Relaxed structures from a DFT study of the aqueous equilibrium [Hf(OH)2(H2O)6]²⁺ + C2H8O7P2 ⇌ [Hf(C2H6O7P2)(H2O)6]²⁺ + 2 H2O; ligand, in any protonation state: 1-hydroxyethane-1,1-diphosphonate

They can include metastable forms and fragments. Learned potentials proposed many of the starting structures.

A dissolved species (2 C, 18 H, 1 Hf, 13 O and 2 P atoms, charge +2, singlet), relaxed in B3LYP-D4 in a continuum of water:
36
pbc="F F F"
Hf -0.195 0.241 1.389
O -1.084 -0.806 -0.226
P -0.492 -1.39 -1.517
O -1.666 -1.981 -2.398
O 0.546 -2.444 -1.286
C 0.27 0.021 -2.424
C 0.61 -0.348 -3.866
O -0.678 1.101 -2.362
P 1.772 0.536 -1.463
O 1.269 0.684 -0.011
O 2.436 1.732 -2.029
O 2.758 -0.717 -1.517
H 1.092 0.506 -4.364
H -0.308 -0.607 -4.412
H 1.298 -1.204 -3.901
O -2.438 0.178 1.768
O 1.766 0.514 2.516
O 0.765 -1.809 1.375
O -0.5 2.004 2.751
O -1.063 1.949 0.179
O -0.416 -0.719 3.443
H -2.439 -1.403 -2.532
H -0.435 1.783 -3.011
H 2.284 -1.564 -1.349
H -2.818 0.011 2.646
H -2.956 -0.337 1.126
H 1.786 0.653 3.478
H 2.42 1.113 2.119
H 1.636 -1.878 1.799
H 0.829 -2.241 0.487
H -0.182 1.993 3.67
H -1.344 2.487 2.748
H -1.009 1.768 -0.797
H -1.985 2.189 0.369
H -0.53 -1.683 3.487
H -1.001 -0.328 4.113

A dissolved species (2 C, 18 H, 1 Hf, 13 O and 2 P atoms, charge +2, singlet), relaxed in B3LYP-D4 in a continuum of water:
36
pbc="F F F"
Hf -0.008 -0.251 1.403
O -0.234 1.379 0.122
P -0.291 1.902 -1.327
O 1.144 2.497 -1.69
O -1.343 2.906 -1.606
C -0.471 0.378 -2.379
C -0.322 0.691 -3.866
O -1.751 -0.208 -2.086
P 0.796 -0.813 -1.784
O 0.336 -1.294 -0.397
O 0.684 -2.012 -2.807
O 2.139 -0.146 -1.741
H 0.682 1.073 -4.091
H -0.498 -0.219 -4.458
H -1.06 1.453 -4.16
O 1.216 -0.814 3.255
O -0.364 -2.45 1.82
O -1.508 -0.106 3.076
O 2.176 0.027 0.964
O -2.093 -0.603 0.576
O 0.415 1.647 2.588
H 1.84 1.801 -1.682
H -2.447 0.299 -2.536
H 1.297 -2.758 -2.675
H 2.399 0.049 -0.004
H 2.041 -1.309 3.109
H 0.763 -1.241 4.001
H -0.64 -2.734 2.708
H -0.918 -2.933 1.184
H -1.284 0.346 3.907
H -2.08 -0.86 3.298
H 2.643 0.763 1.393
H -2.117 -0.492 -0.411
H -2.797 -0.038 0.935
H 1.066 1.631 3.309
H 0.589 2.438 2.051

A dissolved species (2 C, 18 H, 1 Hf, 13 O and 2 P atoms, charge +2, singlet), relaxed in B3LYP-D4 in a continuum of water:
36
pbc="F F F"
Hf -0.143 0.261 1.385
O -1.062 -0.814 -0.197
P -0.482 -1.415 -1.485
O -1.656 -2.064 -2.326
O 0.593 -2.433 -1.26
C 0.228 -0.006 -2.438
C 0.524 -0.385 -3.887
O -0.726 1.068 -2.356
P 1.754 0.53 -1.527
O 1.303 0.634 -0.054
O 2.361 1.755 -2.097
O 2.772 -0.691 -1.643
H 1.21 -1.242 -3.937
H 0.99 0.466 -4.406
H -0.41 -0.648 -4.403
O -2.357 0.048 1.841
O 1.775 0.777 2.489
O 0.986 -1.722 1.362
O -0.523 2.021 2.766
O -0.998 1.959 0.176
O -0.417 -0.792 3.381
H -2.459 -1.523 -2.44
H -0.508 1.745 -3.019
H 2.332 -1.55 -1.447
H -2.824 0.659 2.436
H -2.934 -0.109 1.075
H 1.846 0.769 3.458
H 2.593 0.383 2.141
H 0.995 -2.167 0.478
H 0.684 -2.388 2.002
H -1.355 2.522 2.714
H -0.331 1.907 3.713
H -0.981 1.76 -0.799
H -1.9 2.253 0.385
H 0.321 -0.95 3.994
H -1.204 -0.616 3.923

A dissolved species (2 C, 18 H, 1 Hf, 13 O and 2 P atoms, charge +2, singlet), relaxed in B3LYP-D4 in a continuum of water:
36
pbc="F F F"
Hf 0.741 -0.826 -0.894
O 0.271 -0.85 1.132
P -0.435 -0.151 2.31
O -1.682 -1.064 2.722
O 0.382 0.112 3.516
C -1.195 1.384 1.586
C -1.66 2.35 2.672
O -2.28 0.995 0.722
P 0.056 2.141 0.464
O 0.139 1.193 -0.744
O 1.35 2.357 1.171
O -0.522 3.533 -0.03
H -2.377 1.848 3.34
H -2.153 3.218 2.211
H -0.81 2.7 3.273
O 2.548 0.108 0.151
O 2.534 -2.116 -1.289
O 0.207 -2.973 -0.347
O -1.487 -0.792 -1.147
O 1.824 0.311 -2.538
O 0.183 -1.895 -2.831
H -2.184 -1.446 1.981
H -3.061 0.774 1.258
H -1.327 3.494 -0.577
H 2.318 0.95 0.624
H 3.31 0.315 -0.415
H 3.333 -1.759 -1.714
H 2.436 -3.038 -1.58
H -0.306 -3.077 0.471
H -0.189 -3.556 -1.016
H -1.97 -1.634 -1.118
H -1.926 -0.171 -0.506
H 1.631 1.261 -2.596
H 1.937 -0.023 -3.442
H 0.891 -2.161 -3.442
H -0.526 -1.513 -3.375

A dissolved species with 12 outer waters (2 C, 42 H, 1 Hf, 25 O and 2 P atoms, charge +2, singlet), relaxed in B3LYP-D4 in a continuum of water:
72
pbc="F F F"
Hf 0.631 -0.38 0.259
O 0.415 1.289 -1.015
P 0.469 1.905 -2.41
O 1.95 2.418 -2.707
O -0.476 3.045 -2.602
C 0.226 0.47 -3.554
C 0.396 0.85 -5.023
O -1.062 -0.103 -3.299
P 1.475 -0.795 -3.012
O 1.003 -1.308 -1.649
O 1.423 -1.982 -4.044
O 2.834 -0.154 -2.988
H 1.415 1.21 -5.224
H 0.2 -0.026 -5.658
H -0.313 1.646 -5.293
O 1.806 -0.882 2.115
O 0.521 -2.607 0.532
O -0.954 -0.565 1.854
O 2.795 -0.088 -0.143
O -1.418 -0.717 -0.706
O 0.779 1.485 1.466
H 2.574 1.653 -2.795
H -1.804 0.458 -3.676
H 0.515 -2.452 -4.061
H 3.069 0.015 -1.08
H 2.4 -1.646 2.118
H 1.486 -0.725 3.055
H 0.189 -2.915 1.413
H -0.037 -3.066 -0.146
H -1.024 0.124 2.559
H -1.009 -1.442 2.31
H 3.352 0.513 0.441
H -1.381 -0.489 -1.675
H -2.14 -0.159 -0.314
H 1.341 1.654 2.264
H 0.474 2.35 1.086
O -1.339 -3.453 -1.274
H -1.699 -2.567 -1.052
H -2 -4.093 -0.969
O -3.146 1.297 -4.143
H -3.288 1.854 -3.333
H -3.927 0.727 -4.209
O -1.004 -2.907 -3.987
H -1.35 -1.993 -3.942
H -1.136 -3.241 -3.068
O 2.456 1.848 3.557
H 2.432 2.662 4.083
H 2.183 1.124 4.158
O -0.715 -3.043 2.896
H -0.285 -3.078 3.784
H -1.434 -3.693 2.914
O 1.072 -0.355 4.584
H 0.205 0.103 4.518
H 0.894 -1.232 4.993
O -3.117 2.831 -1.898
H -2.151 2.944 -2.059
H -3.18 2.221 -1.133
O -1.214 1.118 3.958
H -2.067 1.08 4.419
H -1.021 2.062 3.844
O 0.523 -2.96 5.354
H -0.038 -3.135 6.127
H 1.294 -3.54 5.464
O -3.302 0.977 0.237
H -3.042 1.316 1.11
H -4.196 0.62 0.363
O -0.131 3.842 0.466
H -0.92 4.18 0.916
H -0.403 3.723 -0.463
O 4.202 1.485 1.427
H 3.682 1.605 2.255
H 5.042 1.09 1.705

A dissolved species with 12 outer waters (2 C, 42 H, 1 Hf, 25 O and 2 P atoms, charge +2, singlet), relaxed in B3LYP-D4 in a continuum of water:
72
pbc="F F F"
Hf 0.259 0.178 0.468
O 0.142 1.862 -0.806
P 0.016 2.454 -2.205
O 1.43 3.045 -2.645
O -1.02 3.528 -2.312
C -0.267 0.999 -3.324
C -0.153 1.367 -4.804
O -1.539 0.411 -3.023
P 1.007 -0.237 -2.803
O 0.575 -0.752 -1.423
O 0.93 -1.429 -3.813
O 2.343 0.459 -2.784
H 0.853 1.734 -5.048
H -0.366 0.482 -5.42
H -0.881 2.153 -5.054
O 1.486 -0.363 2.268
O 0.053 -2.06 0.715
O -1.175 0.009 2.172
O 2.441 0.508 0.012
O -1.806 -0.048 -0.375
O 0.445 2.15 1.666
H 2.088 2.308 -2.717
H -2.265 1.058 -3.229
H 0.83 -2.37 -3.376
H 2.621 0.568 -0.956
H 2.337 -0.86 2.055
H 1.014 -0.969 2.885
H -0.03 -2.4 1.642
H -0.606 -2.52 0.128
H -0.97 0.475 3.015
H -2.166 -0.12 2.142
H 2.838 1.322 0.434
H -1.769 0.008 -1.366
H -2.448 0.663 -0.103
H 0.261 2.09 2.634
H -0.184 2.823 1.297
O -1.556 -3.244 -1.077
H -2.158 -2.567 -1.428
H -2.126 -3.983 -0.813
O 2.337 -3.302 -0.394
H 2.396 -4.183 0.006
H 1.551 -2.887 0.025
O -3.816 -0.072 2.236
H -4.242 -0.829 1.806
H -3.915 0.674 1.603
O 3.123 2.798 1.164
H 2.202 2.798 1.502
H 3.686 2.759 1.953
O -3.335 2.428 -3.346
H -4.046 2.372 -2.69
H -2.646 3 -2.935
O 3.593 -1.897 1.812
H 3.414 -2.588 2.488
H 3.356 -2.331 0.966
O 2.747 -3.828 3.691
H 3.135 -3.797 4.58
H 2.843 -4.752 3.408
O -0.335 1.595 4.219
H -0.947 2.183 4.688
H 0.294 1.281 4.888
O -3.47 1.932 0.376
H -4.088 2.219 -0.313
H -2.838 2.682 0.504
O 0.708 -3.684 -2.673
H 1.384 -3.629 -1.958
H -0.146 -3.621 -2.186
O -1.492 3.827 0.565
H -1.332 3.921 -0.399
H -1.678 4.72 0.893
O 0.314 -2.593 3.336
H -0.351 -2.789 4.012
H 1.11 -3.137 3.549
